Relaxed structures from a DFT study of interstitial H near the interface of Si4O5N2 on Si(001)

They can include metastable forms and reference structures, such as a clean host or a free molecule. Learned potentials proposed many of the starting structures, and made any amorphous part.

A periodic cell (H7N22O54Si154, charge -1), relaxed in r2SCAN:
237
Lattice="11.5491 0 0 0 11.5491 0 -0.5436 -0.5228 28.8671" pbc="T T T"
O 10.907 7.271 0.184
O 0.356 11.354 0.313
O 3.238 11.395 0.314
Si 4.458 7.393 0.535
Si 4.897 11.347 0.526
Si 10.264 11.427 0.495
Si 2.2 3.525 0.645
Si 9.299 3.851 0.566
O 5.113 5.912 0.602
Si 5.211 3.234 0.81
Si 9.459 7.446 1.006
Si 2.203 7.522 1.043
Si 1.807 11.344 1.122
O 5.478 8.071 1.623
Si 9.53 1.792 1.814
Si 9.521 9.58 1.949
Si 1.75 5.472 2.042
Si 5.452 5.176 2.05
Si 5.475 9.648 2.094
Si 5.45 1.432 2.151
Si 1.806 1.813 2.242
Si 9.356 5.514 2.231
Si 1.789 9.396 2.359
Si 7.55 1.711 3.257
Si 7.533 9.631 3.304
Si 11.321 1.856 3.415
Si 11.369 5.532 3.442
Si 7.365 5.59 3.414
Si 3.622 5.533 3.505
Si 11.312 9.453 3.498
Si 3.669 1.718 3.635
Si 3.699 9.54 3.662
Si 7.47 3.636 4.732
Si 7.463 7.611 4.672
Si 3.68 7.507 4.841
Si 11.332 7.493 4.798
Si 7.544 11.444 4.776
Si 11.339 11.437 4.775
Si 3.669 3.672 4.925
Si 11.342 3.686 4.875
Si 3.627 11.407 5.011
Si 9.377 7.529 6.112
Si 1.718 3.671 6.241
Si 5.62 3.661 6.215
Si 9.38 3.685 6.169
Si 1.72 7.529 6.165
Si 5.615 7.546 6.164
Si 1.657 11.415 6.23
Si 5.634 11.41 6.199
Si 9.44 11.42 6.165
Si 5.629 5.621 7.541
Si 9.393 5.627 7.527
Si 1.693 9.464 7.523
Si 5.599 9.471 7.536
Si 9.424 9.467 7.497
Si 5.607 1.748 7.581
Si 1.71 1.759 7.6
Si 9.425 1.768 7.558
Si 1.726 5.626 7.566
Si 3.664 1.743 8.913
Si 7.515 1.746 8.938
Si 11.345 1.762 8.941
Si 3.68 5.63 8.906
Si 7.514 5.627 8.942
Si 11.334 5.63 8.912
Si 3.633 9.489 8.86
Si 7.519 9.482 8.899
Si 11.341 9.477 8.89
Si 3.673 3.672 10.25
Si 3.649 7.593 10.246
Si -0.187 -0.171 10.303
Si 3.649 -0.176 10.278
Si 7.51 -0.17 10.315
Si -0.188 3.687 10.274
Si 7.509 3.675 10.266
Si -0.187 7.582 10.264
Si 7.518 7.579 10.274
Si 9.428 3.641 11.606
Si 1.759 3.656 11.623
Si 5.587 3.683 11.623
Si 1.737 7.559 11.647
Si 9.452 7.605 11.622
Si 5.571 7.659 11.605
Si 1.754 -0.175 11.68
Si 5.554 -0.164 11.661
Si 9.446 -0.16 11.676
Si 9.476 5.612 12.834
Si 5.531 5.695 12.843
Si 5.558 1.758 13.015
Si 9.439 1.759 13.048
Si 1.75 5.586 12.954
Si 1.741 1.755 13.051
Si 1.798 9.461 13.076
Si 5.609 9.521 13.11
Si 9.443 9.492 13.072
Si 7.512 5.777 14.037
Si -0.217 5.443 14.244
Si 3.689 5.676 14.306
Si -0.186 1.71 14.435
Si 7.479 1.727 14.379
Si 3.668 1.813 14.434
Si -0.157 9.423 14.398
Si 3.709 9.46 14.528
Si 7.554 9.624 14.514
Si 7.332 3.864 15.285
Si -0.123 7.367 15.527
Si 7.535 7.548 15.591
Si 3.611 3.812 15.746
Si -0.18 -0.233 15.81
Si 3.734 -0.098 15.818
Si -0.262 3.617 15.828
Si 3.736 7.475 15.877
Si 7.628 -0.014 16.056
Si 9.074 3.866 16.747
Si 5.626 4.448 16.798
Si 9.494 7.088 16.782
Si 1.685 6.891 16.935
Si 1.749 0.168 17.036
H 1.73 1.667 17.048
Si 5.789 6.801 16.955
Si 1.701 4.38 17.063
Si 5.588 -0.039 17.308
N 9.301 5.432 17.417
Si 9.691 -0.038 17.485
O 8.313 2.76 17.77
O 1.375 7.863 18.232
O 5.374 10.111 18.203
O 6.051 3.955 18.343
N 5.662 1.346 18.423
N 9.791 7.638 18.418
O 10.253 1.115 18.543
O 1.976 3.71 18.543
O 6.306 6.973 18.507
O 9.492 10.233 18.465
Si 6.913 2.601 18.603
Si 9.719 6.009 18.955
Si 1.856 -0.056 19.377
Si 9.406 8.938 19.433
O 11.152 5.45 19.465
N 3.575 -0.101 19.608
O 3.43 8.67 19.554
Si 4.444 9.942 19.551
Si 1.822 8.379 19.696
Si 4.553 1.325 19.789
Si 7.155 7.063 19.895
Si 10.881 1.319 20.049
N 1.058 1.487 19.955
Si 1.931 3.042 20.026
N 7.814 8.67 20.012
O 7.419 2.326 20.104
N 8.505 5.928 20.128
N 1.205 9.992 20.082
N 3.498 2.534 20.55
O 1.383 7.101 20.677
O 7.57 -0.29 20.795
Si 0.462 5.707 20.83
O 10.39 9.03 20.773
O 5.43 9.711 20.808
O 10.627 -0.005 20.931
O 10.159 2.506 20.889
H 6.149 6.836 20.932
O 1.336 4.293 20.97
Si 7.035 9.753 21.072
Si 7.063 1.195 21.236
Si -0.082 10.193 21.22
N 5.381 1.174 21.339
Si 9.038 5.666 21.746
N 10.774 5.901 22.038
H 2.921 0.539 22.072
Si 3.889 1.638 22.066
O 8.648 4.17 22.218
Si 9.273 2.686 22.264
O 8.016 1.664 22.452
O 8.098 6.718 22.532
O 7.351 9.293 22.599
O 0.551 10.363 22.712
Si 7.256 7.841 23.33
O 5.668 7.479 23.393
O 10.209 2.465 23.549
O 3.934 2.112 23.617
Si 11.004 6.193 23.737
H 1.124 4.587 23.846
O 10.896 7.772 24.121
Si 1.046 10.911 24.202
O 2.548 -0.023 24.348
H 7.051 4.44 24.332
N 0.888 5.453 24.316
O 9.663 5.565 24.425
O 3.282 8.152 24.399
O 0.092 0.594 24.625
Si 4.753 7.55 24.741
Si 3.618 1.083 24.892
Si 10.511 1.692 24.938
N 7.907 7.772 24.901
N 7.128 4.981 25.182
N 0.946 9.545 25.215
O 4.986 0.342 25.309
O 4.62 6.027 25.345
Si 8.416 6.104 25.317
Si 10.975 8.789 25.401
O 9.842 9.947 25.457
O 9.229 0.945 25.575
Si 2.295 8.575 25.648
N 5.469 8.563 25.911
O 11.006 2.824 25.968
Si 1.374 5.588 25.977
Si 7.13 8.854 26.035
N 7.285 10.581 26.005
O 3.072 1.989 26.116
Si 5.748 5.193 26.182
O 1.761 7.13 26.181
Si 8.908 11.045 26.233
O 2.494 4.502 26.419
Si 5.921 -0.033 26.611
O 3.122 9.4 26.733
N 5.112 3.724 26.82
O 10.881 7.946 26.773
N 8.907 6.118 26.941
Si 3.424 3.315 27.02
N 0.031 5.27 27.027
O 6.555 1.366 27.19
Si -0.381 3.634 27.352
O 6.321 6.104 27.42
Si 10.479 6.519 27.441
Si 4.606 8.919 27.393
O 7.72 8.414 27.488
O 9.214 -0.468 27.832
N 5.018 10.751 27.83
Si 6.104 2.759 27.899
Si 7.679 6.832 27.926
O 3.89 7.455 27.925
O 0.734 2.821 28.184
O 9.91 3.586 28.338
O 7.433 3.479 28.486
H 5.641 8.668 28.451
H 1.13 7.24 28.562
N 3.198 2.96 28.731

A periodic cell (H7N22O54Si154, net moment 1 μB), relaxed in r2SCAN:
237
Lattice="11.5491 0 0 0 11.5491 0 -0.5436 -0.5228 28.8671" pbc="T T T"
O 10.928 7.287 0.169
O 0.255 11.412 0.286
Si 4.583 11.467 0.3
Si 10.172 11.444 0.523
Si 9.289 3.84 0.575
Si 2.21 3.61 0.673
O 5.296 6.131 0.709
Si 4.708 7.643 0.664
Si 5.212 3.263 0.856
H 4.399 10.12 0.909
Si 9.475 7.457 0.996
Si 2.39 7.631 1.021
Si 1.735 11.521 0.991
O 5.757 8.369 1.678
Si 9.504 1.799 1.843
Si 1.836 5.577 2.026
Si 9.576 9.568 1.992
Si 5.423 1.299 2.062
Si 5.522 5.232 2.087
Si 9.394 5.523 2.224
Si 1.784 1.889 2.256
Si 1.912 9.545 2.259
Si 5.716 9.746 2.578
Si 7.53 1.662 3.256
Si 11.313 1.876 3.434
Si 11.431 5.577 3.417
Si 3.674 5.543 3.522
Si 7.437 5.571 3.464
Si 11.436 9.486 3.461
Si 3.68 1.68 3.599
Si 7.779 9.563 3.573
Si 3.705 9.553 3.75
Si 7.5 3.598 4.747
Si 7.57 7.533 4.805
Si 11.406 7.524 4.788
Si 11.383 11.45 4.783
Si 7.622 -0.076 4.874
Si 3.719 3.647 4.9
Si 11.382 3.723 4.865
Si 3.713 7.496 4.883
Si 3.656 11.433 5.064
Si 9.519 -0.102 6.227
Si 1.763 3.666 6.228
Si 5.651 3.654 6.224
Si 9.428 3.688 6.176
Si 1.757 7.52 6.198
Si 5.657 7.544 6.205
Si 9.487 7.51 6.18
Si 5.673 11.415 6.24
Si 1.681 11.428 6.263
Si 1.725 9.465 7.543
Si 9.472 9.471 7.53
Si 1.742 1.774 7.62
Si 5.644 1.757 7.61
Si 9.493 1.794 7.598
Si 1.766 5.608 7.582
Si 5.658 5.611 7.563
Si 9.461 5.607 7.569
Si 5.633 9.472 7.568
Si 3.696 1.746 8.932
Si 3.712 5.62 8.928
Si -0.168 9.475 8.922
Si 3.662 9.487 8.883
Si 7.558 9.482 8.92
Si -0.153 1.774 8.984
Si 7.56 1.754 8.953
Si -0.161 5.604 8.951
Si 7.554 5.626 8.952
Si -0.152 -0.171 10.329
Si 3.675 -0.175 10.294
Si 7.543 -0.166 10.329
Si -0.145 3.682 10.325
Si 3.701 3.668 10.275
Si 7.542 3.678 10.283
Si -0.153 7.572 10.283
Si 3.674 7.587 10.263
Si 7.547 7.575 10.289
Si 9.454 3.637 11.629
Si 5.617 3.68 11.637
Si 9.479 7.597 11.636
Si 5.598 7.654 11.617
Si 1.784 -0.178 11.702
Si 5.582 -0.166 11.669
Si 9.473 -0.162 11.692
Si 1.796 3.648 11.66
Si 1.765 7.551 11.668
Si 9.493 5.607 12.851
Si 5.551 5.69 12.856
Si 5.578 1.752 13.025
Si 1.772 5.581 12.977
Si 1.764 1.746 13.077
Si 9.457 1.754 13.066
Si 1.819 9.455 13.091
Si 5.629 9.518 13.118
Si 9.463 9.487 13.082
Si 7.529 5.768 14.05
Si -0.202 5.433 14.257
Si 3.709 5.668 14.321
Si 7.493 1.718 14.391
Si -0.139 9.415 14.407
Si -0.171 1.702 14.451
Si 3.691 1.806 14.45
Si 3.728 9.454 14.537
Si 7.569 9.62 14.521
Si 7.336 3.853 15.295
Si -0.117 7.359 15.533
Si 7.537 7.544 15.595
Si -0.176 -0.243 15.82
Si 3.748 -0.107 15.829
Si -0.257 3.607 15.842
Si 3.622 3.802 15.758
Si 3.743 7.47 15.883
Si 7.63 -0.02 16.067
Si 9.074 3.853 16.756
Si 5.631 4.44 16.811
Si 9.494 7.081 16.778
Si 1.69 6.875 16.934
Si 1.757 0.169 17.033
H 1.741 1.668 17.046
Si 5.787 6.793 16.952
Si 1.707 4.369 17.068
Si 5.59 -0.048 17.324
N 9.295 5.425 17.412
Si 9.687 -0.045 17.485
O 8.311 2.758 17.793
O 1.37 7.837 18.236
O 5.369 10.103 18.222
N 5.659 1.337 18.443
O 6.049 3.949 18.359
N 9.776 7.63 18.418
O 10.244 1.116 18.539
O 6.286 6.972 18.509
O 9.475 10.231 18.471
Si 6.909 2.594 18.621
O 1.976 3.706 18.554
Si 9.705 6.001 18.948
Si 1.847 -0.06 19.369
Si 9.386 8.929 19.428
O 11.135 5.436 19.462
N 3.563 -0.11 19.623
O 3.414 8.66 19.567
Si 4.428 9.931 19.56
Si 1.806 8.367 19.694
Si 4.543 1.315 19.802
Si 7.138 7.052 19.888
Si 10.867 1.316 20.044
N 1.044 1.479 19.959
Si 1.918 3.033 20.032
N 7.798 8.657 20.019
O 7.411 2.312 20.125
N 8.485 5.912 20.119
N 1.184 9.983 20.058
N 3.481 2.523 20.565
O 1.355 7.095 20.686
O 7.55 -0.308 20.816
Si 0.444 5.695 20.823
O 10.371 9.015 20.77
O 5.408 9.694 20.823
O 10.597 -0.016 20.911
O 10.151 2.492 20.91
H 6.143 6.821 20.934
O 1.321 4.286 20.979
Si 7.013 9.736 21.075
Si -0.105 10.187 21.182
Si 7.045 1.179 21.251
N 5.364 1.166 21.362
Si 9.011 5.633 21.726
N 10.743 5.865 22.03
H 2.907 0.518 22.089
Si 3.866 1.626 22.073
O 8.618 4.146 22.223
Si 9.252 2.665 22.274
O 8 1.64 22.471
O 8.098 6.685 22.548
O 7.312 9.26 22.608
O 0.539 10.374 22.669
O 5.636 7.397 23.336
Si 7.221 7.799 23.306
O 3.88 2.106 23.633
O 10.168 2.456 23.581
H 1.192 4.66 23.739
Si 10.948 6.15 23.721
O 10.789 7.731 24.098
Si 0.996 10.894 24.162
H 7.078 4.372 24.339
N 0.845 5.429 24.297
O 3.211 8.068 24.303
O 2.495 -0.044 24.373
O 9.634 5.518 24.453
O 0.029 0.545 24.629
Si 4.697 7.495 24.652
Si 3.56 1.076 24.895
N 7.828 7.739 24.907
Si 10.475 1.669 24.956
N 0.867 9.482 25.113
N 7.11 4.943 25.172
O 4.931 0.323 25.31
Si 8.381 6.081 25.318
O 4.602 6.023 25.364
Si 10.897 8.756 25.361
Si 2.176 8.477 25.508
O 9.777 9.915 25.476
O 9.195 0.927 25.618
N 5.368 8.63 25.755
Si 1.334 5.525 25.95
O 11.007 2.771 25.999
Si 7.044 8.835 25.998
N 7.244 10.558 25.976
O 3.05 1.947 26.161
Si 5.734 5.147 26.167
O 1.781 7.057 26.175
Si 8.863 11.022 26.251
O 2.471 4.46 26.388
Si 5.902 -0.058 26.565
O 2.932 9.331 26.638
O 10.896 7.927 26.745
N 5.094 3.686 26.808
N 8.876 6.176 26.941
Si 3.405 3.297 27.031
N -0.004 5.25 27.006
Si 4.444 9.075 27.112
O 6.454 1.301 27.262
Si -0.392 3.613 27.364
O 6.311 6.03 27.411
Si 10.467 6.516 27.43
O 7.425 8.398 27.525
N 4.996 10.585 27.757
Si 6.074 2.748 27.926
Si 7.628 6.819 27.938
O 9.09 11.024 27.86
O 4.413 7.814 28.104
O 0.75 2.859 28.212
O 9.9 3.573 28.346
O 7.439 3.432 28.461
H 1.343 7.265 28.511
O 2.449 -0.291 28.807
N 3.211 3.034 28.757

A periodic cell (H7N22O54Si154, charge +1), relaxed in r2SCAN:
237
Lattice="11.5491 0 0 0 11.5491 0 -0.5436 -0.5228 28.8671" pbc="T T T"
O 10.909 7.295 0.149
O 0.445 11.342 0.277
O 3.412 11.244 0.469
Si 10.345 11.423 0.482
Si 2.222 3.574 0.62
Si 9.326 3.851 0.552
Si 5.059 11.498 0.576
Si 5.26 3.57 0.79
Si 4.342 7.84 0.872
H 6.813 8.837 0.893
Si 9.468 7.447 1.001
Si 2.075 7.503 0.98
O 5.446 6.691 1.095
Si 1.882 11.327 1.132
Si 9.598 1.789 1.79
Si 6.16 9.783 1.821
Si 9.592 9.572 1.967
Si 5.531 1.705 2.067
Si 1.761 5.457 2.051
Si 1.875 1.822 2.193
Si 5.541 5.422 2.16
Si 9.377 5.51 2.226
O 4.712 8.884 2.254
Si 1.673 9.355 2.325
Si 7.626 1.716 3.247
Si 11.391 1.839 3.388
Si 3.631 5.461 3.531
Si 11.384 5.515 3.451
Si 7.459 5.564 3.518
Si 7.736 9.612 3.487
Si 3.744 1.676 3.569
Si 3.577 9.247 3.597
Si 11.297 9.425 3.557
Si 7.638 -0.064 4.829
Si 7.545 3.592 4.781
Si 11.356 7.454 4.832
Si 7.535 7.566 4.772
Si 3.784 11.262 4.826
Si 11.407 11.43 4.773
Si 3.72 3.585 4.929
Si 11.398 3.655 4.87
Si 3.677 7.366 4.937
Si 1.794 11.33 6.129
Si 1.768 3.621 6.241
Si 5.667 3.619 6.224
Si 9.454 3.652 6.198
Si 1.716 7.472 6.228
Si 5.649 7.509 6.206
Si 9.437 7.501 6.19
Si 5.692 11.357 6.179
Si 9.532 11.431 6.203
Si 1.742 9.44 7.521
Si 9.473 9.464 7.523
Si 1.792 1.678 7.551
Si 5.635 1.699 7.573
Si 9.493 1.753 7.6
Si 1.758 5.559 7.598
Si 5.665 5.574 7.564
Si 9.443 5.585 7.568
Si 5.636 9.443 7.555
Si -0.119 1.71 8.934
Si 3.704 1.706 8.916
Si 7.549 1.707 8.935
Si 3.715 5.593 8.926
Si 11.376 5.584 8.947
Si -0.157 9.464 8.902
Si 3.669 9.463 8.873
Si 7.559 9.458 8.912
Si 7.549 5.588 8.961
Si -0.136 3.633 10.283
Si 3.702 3.633 10.259
Si 7.531 3.633 10.272
Si -0.147 7.558 10.269
Si 3.678 7.564 10.256
Si 7.548 7.55 10.282
Si 3.675 11.346 10.29
Si -0.148 11.351 10.322
Si 7.537 11.353 10.327
Si 1.793 3.626 11.641
Si 9.46 3.595 11.599
Si 5.612 3.651 11.631
Si 5.599 7.635 11.612
Si 9.484 7.581 11.624
Si 1.783 -0.199 11.698
Si 5.578 -0.189 11.669
Si 9.473 -0.184 11.683
Si 1.766 7.535 11.659
Si 9.499 5.577 12.821
Si 5.548 5.667 12.845
Si 5.572 1.731 13.024
Si 1.768 5.561 12.961
Si 1.759 1.73 13.069
Si 9.454 1.731 13.058
Si 1.816 9.437 13.088
Si 5.626 9.499 13.117
Si 9.461 9.469 13.076
Si 7.533 5.748 14.029
Si -0.206 5.417 14.245
Si 3.704 5.654 14.308
Si -0.176 1.692 14.445
Si 7.49 1.704 14.385
Si 3.683 1.793 14.446
Si -0.143 9.402 14.405
Si 3.723 9.444 14.534
Si 7.566 9.608 14.517
Si 7.333 3.841 15.284
Si -0.125 7.343 15.527
Si 7.536 7.526 15.578
Si -0.179 -0.251 15.814
Si 3.74 -0.116 15.828
Si -0.265 3.6 15.838
Si 3.612 3.793 15.751
Si 3.736 7.458 15.871
Si 7.623 -0.029 16.065
Si 9.063 3.847 16.756
Si 5.624 4.437 16.794
Si 9.485 7.071 16.777
Si 5.781 6.79 16.94
Si 1.685 6.872 16.931
Si 1.749 0.167 17.032
H 1.736 1.667 17.03
Si 1.698 4.367 17.064
Si 5.58 -0.049 17.327
N 9.271 5.418 17.418
Si 9.683 -0.043 17.479
O 8.296 2.749 17.785
O 1.37 7.845 18.227
O 5.354 10.107 18.227
O 6.037 3.954 18.343
N 5.647 1.34 18.442
N 9.757 7.629 18.415
O 10.237 1.12 18.531
O 6.272 6.982 18.499
O 9.478 10.232 18.463
Si 6.894 2.6 18.615
O 1.963 3.712 18.553
Si 9.674 6.003 18.954
Si 1.833 -0.051 19.37
Si 9.378 8.935 19.423
O 11.105 5.435 19.462
N 3.549 -0.101 19.629
O 3.402 8.669 19.582
Si 4.415 9.941 19.57
Si 1.792 8.376 19.69
Si 4.529 1.324 19.8
Si 7.113 7.08 19.883
Si 10.851 1.328 20.04
N 1.029 1.49 19.959
Si 1.902 3.044 20.032
N 7.785 8.678 20.01
O 7.388 2.343 20.125
N 8.454 5.938 20.131
N 1.169 9.993 20.057
N 3.468 2.535 20.565
O 1.332 7.103 20.678
O 7.541 -0.279 20.795
Si 0.42 5.705 20.815
O 10.357 9.027 20.769
O 5.403 9.712 20.83
O 10.582 -0.001 20.913
O 10.126 2.511 20.893
H 6.117 6.862 20.934
O 1.301 4.299 20.978
Si 7.011 9.765 21.065
Si 7.031 1.202 21.244
Si -0.12 10.201 21.182
N 5.35 1.177 21.361
Si 8.979 5.667 21.737
N 10.717 5.891 22.023
H 2.889 0.543 22.101
Si 3.856 1.644 22.072
O 8.599 4.176 22.234
Si 9.232 2.692 22.259
O 7.984 1.664 22.466
O 8.066 6.712 22.584
O 7.336 9.309 22.602
O 0.528 10.399 22.671
Si 7.22 7.867 23.329
O 5.622 7.528 23.402
O 3.889 2.12 23.636
O 10.158 2.484 23.56
H 1.261 4.809 23.699
Si 10.937 6.21 23.699
O 10.773 7.799 24.038
Si 0.989 10.93 24.157
H 7.035 4.456 24.325
N 0.847 5.525 24.283
O 2.495 -0.023 24.387
O 3.216 8.184 24.354
O 9.641 5.589 24.475
O 0.034 0.591 24.626
Si 4.684 7.593 24.717
Si 3.565 1.096 24.895
Si 10.466 1.706 24.934
N 7.809 7.803 24.941
N 0.85 9.528 25.13
N 7.085 5.023 25.16
O 4.934 0.34 25.331
Si 8.368 6.14 25.315
Si 10.881 8.789 25.322
O 4.57 6.099 25.376
O 9.768 9.95 25.415
O 9.192 0.962 25.609
Si 2.17 8.561 25.553
Si 1.338 5.598 25.931
N 5.34 8.648 25.919
O 10.974 2.82 25.979
N 7.261 10.597 26.022
Si 7.035 8.877 26.066
O 3.059 1.979 26.162
Si 5.714 5.227 26.153
O 1.806 7.122 26.215
Si 8.895 11.049 26.234
O 2.47 4.509 26.328
Si 5.929 0.009 26.579
O 10.852 7.928 26.692
O 2.906 9.44 26.685
N 5.097 3.745 26.754
Si 3.408 3.358 26.976
N 0.004 5.287 26.988
N 8.837 6.174 26.95
Si 4.397 9.216 27.225
O 6.47 1.382 27.255
Si -0.365 3.644 27.338
O 6.24 6.091 27.448
Si 10.436 6.526 27.403
O 7.467 8.421 27.571
N 5.062 10.695 27.813
O 9.244 11.016 27.828
Si 6.112 2.847 27.874
Si 7.603 6.827 27.96
O 0.791 2.847 28.139
O 7.512 3.473 28.393
O 9.984 3.638 28.394
H 1.199 7.194 28.436
O 4.257 8.162 28.455
N 3.227 3.171 28.72

A periodic cell (H7N22O54Si154, net moment 1 μB), relaxed in r2SCAN:
237
Lattice="11.5491 0 0 0 11.5491 0 -0.5436 -0.5228 28.8671" pbc="T T T"
O 0.608 0.007 0.027
Si 10.517 0.078 0.091
O 10.862 7.361 0.179
O 3.387 11.313 0.34
H 10.036 10.241 0.358
Si 2.168 3.555 0.623
Si 9.293 3.789 0.591
O 5.122 6.014 0.592
Si 4.547 7.527 0.653
Si 5.019 11.241 0.656
Si 5.181 3.277 0.826
Si 9.415 7.383 1.037
Si 2.24 7.575 1.003
Si 1.901 11.397 1.046
Si 9.604 1.686 1.747
O 5.519 8.045 1.855
Si 5.442 5.226 2.041
Si 1.762 5.511 2.013
Si 5.506 1.456 2.142
Si 1.849 1.827 2.226
Si 9.352 5.446 2.251
Si 9.351 9.322 2.301
Si 1.731 9.445 2.302
Si 5.49 9.625 2.334
Si 7.611 1.653 3.246
Si 11.353 1.815 3.39
Si 11.381 5.534 3.435
Si 7.359 5.562 3.436
Si 3.615 5.538 3.505
Si 3.702 1.709 3.63
Si 11.311 9.428 3.552
Si 7.459 9.535 3.6
Si 3.591 9.549 3.713
Si 7.492 3.592 4.731
Si 11.362 3.664 4.849
Si 7.415 7.502 4.823
Si 11.339 7.463 4.838
Si 11.341 11.429 4.798
Si 7.546 -0.087 4.868
Si 3.684 3.665 4.92
Si 3.642 7.494 4.871
Si 3.609 11.424 5.044
Si 1.726 3.65 6.238
Si 5.629 3.634 6.22
Si 9.403 3.67 6.167
Si 1.708 7.495 6.217
Si 5.551 7.495 6.245
Si 9.384 7.498 6.166
Si 5.613 11.405 6.245
Si 9.457 11.419 6.215
Si 1.646 11.413 6.265
Si 1.688 9.45 7.547
Si 9.425 9.453 7.528
Si 5.591 1.743 7.614
Si 1.703 1.757 7.626
Si 9.436 1.772 7.587
Si 1.724 5.587 7.597
Si 5.601 5.569 7.59
Si 9.406 5.594 7.559
Si 5.585 9.452 7.571
Si 3.652 1.735 8.944
Si 11.337 5.603 8.946
Si 3.622 9.475 8.891
Si 7.514 9.469 8.922
Si 11.339 9.466 8.919
Si 7.513 1.74 8.954
Si 11.346 1.761 8.975
Si 3.664 5.586 8.952
Si 7.511 5.607 8.959
Si -0.19 -0.179 10.326
Si 3.64 -0.187 10.302
Si 7.506 -0.177 10.331
Si 3.657 3.647 10.299
Si -0.19 3.674 10.317
Si 7.503 3.663 10.29
Si -0.187 7.566 10.284
Si 3.643 7.57 10.265
Si 7.516 7.562 10.29
Si 9.419 3.629 11.634
Si 5.582 3.671 11.648
Si 5.568 7.645 11.619
Si 9.449 7.591 11.639
Si 1.747 -0.183 11.705
Si 5.55 -0.171 11.676
Si 9.44 -0.168 11.694
Si 1.749 3.639 11.667
Si 1.735 7.543 11.668
Si 9.47 5.602 12.857
Si 5.526 5.685 12.861
Si 5.553 1.747 13.034
Si 1.743 5.576 12.981
Si 1.732 1.739 13.085
Si 9.433 1.748 13.072
Si 1.797 9.448 13.09
Si 5.605 9.512 13.12
Si 9.438 9.482 13.084
Si 7.505 5.772 14.054
Si -0.224 5.431 14.268
Si 3.685 5.669 14.324
Si 7.471 1.722 14.396
Si -0.158 9.408 14.402
Si -0.195 1.7 14.463
Si 3.666 1.805 14.456
Si 3.706 9.454 14.54
Si 7.546 9.621 14.523
Si 7.327 3.858 15.301
Si -0.13 7.36 15.541
Si 7.521 7.548 15.601
Si -0.179 -0.255 15.816
Si 3.737 -0.106 15.835
Si 3.608 3.806 15.762
Si -0.266 3.609 15.856
Si 3.727 7.472 15.887
Si 7.619 -0.017 16.065
Si 9.069 3.867 16.762
Si 5.62 4.447 16.813
Si 9.482 7.094 16.786
Si 1.678 6.888 16.949
Si 1.749 0.166 17.041
H 1.724 1.666 17.044
Si 5.774 6.801 16.962
Si 1.704 4.377 17.082
Si 5.585 -0.042 17.33
N 9.286 5.439 17.425
Si 9.686 -0.045 17.468
O 8.308 2.763 17.789
O 1.37 7.862 18.247
O 5.368 10.113 18.232
N 5.66 1.347 18.446
O 6.043 3.959 18.36
N 9.774 7.651 18.423
O 10.273 1.122 18.498
O 6.277 6.985 18.52
O 9.461 10.251 18.476
Si 6.906 2.606 18.616
O 1.999 3.72 18.566
Si 9.705 6.022 18.957
Si 1.857 -0.045 19.379
Si 9.383 8.951 19.434
O 11.138 5.459 19.467
N 3.572 -0.093 19.639
O 3.415 8.678 19.586
Si 4.433 9.946 19.576
Si 1.805 8.388 19.708
Si 4.557 1.328 19.816
Si 7.133 7.075 19.897
Si 10.883 1.346 20.003
N 1.062 1.499 19.953
Si 1.939 3.049 20.046
N 7.796 8.676 20.028
O 7.413 2.334 20.118
N 8.486 5.946 20.13
N 1.188 10.006 20.082
N 3.501 2.535 20.593
O 1.358 7.112 20.695
O 7.571 -0.291 20.819
O 10.152 2.555 20.805
Si 0.449 5.71 20.828
O 10.364 9.058 20.778
O 5.416 9.716 20.839
O 10.605 0.034 20.9
H 6.143 6.842 20.948
O 1.333 4.306 20.984
Si 7.022 9.758 21.087
Si -0.111 10.23 21.195
Si 7.08 1.201 21.251
N 5.395 1.175 21.368
Si 9.016 5.674 21.735
N 10.752 5.88 22.037
H 2.927 0.534 22.11
Si 3.905 1.625 22.096
Si 9.302 2.719 22.2
O 8.622 4.18 22.207
O 8.075 1.671 22.438
O 8.104 6.72 22.57
O 7.331 9.295 22.624
O 0.514 10.426 22.692
Si 7.24 7.841 23.337
O 10.33 2.554 23.434
O 5.652 7.456 23.386
O 3.977 2.061 23.667
Si 10.964 6.166 23.726
H 1.244 4.708 23.766
O 10.831 7.755 24.066
Si 1.006 10.937 24.182
H 7.069 4.401 24.342
N 0.857 5.458 24.325
O 2.528 -0.049 24.378
O 3.237 8.125 24.356
O 9.644 5.555 24.469
O 0.089 0.632 24.658
Si 4.716 7.542 24.705
Si 10.481 1.745 24.824
Si 3.594 1.054 24.93
N 7.851 7.772 24.939
N 0.879 9.524 25.14
O 9.099 0.964 25.151
N 7.102 4.976 25.174
Si 8.383 6.102 25.331
Si 10.904 8.784 25.323
O 9.789 9.953 25.325
O 4.593 6.053 25.381
O 4.918 0.277 25.45
Si 2.198 8.538 25.556
N 5.4 8.639 25.844
Si 8.913 -0.4 26.003
O 10.842 2.806 25.985
Si 1.334 5.574 25.981
N 7.305 10.581 26.038
O 3.027 1.977 26.132
Si 7.086 8.855 26.061
Si 5.723 5.164 26.171
O 1.782 7.111 26.214
O 2.469 4.503 26.418
Si 5.951 -0.068 26.672
O 10.834 7.959 26.713
O 2.973 9.402 26.671
N 5.091 3.691 26.8
Si 3.394 3.308 27.019
N -0.024 5.285 27.016
N 8.854 6.162 26.961
Si 4.467 9.114 27.191
O 6.497 1.319 27.306
Si -0.44 3.638 27.343
O 6.275 6.053 27.425
Si 10.435 6.554 27.441
O 9.472 -0.012 27.48
O 7.469 8.396 27.579
Si 6.074 2.769 27.934
N 5.147 10.535 27.903
Si 7.609 6.802 27.963
O 0.718 2.845 28.143
O 4.367 7.9 28.239
O 9.904 3.636 28.391
O 7.437 3.44 28.488
H 1.191 7.258 28.504
N 3.177 2.981 28.729
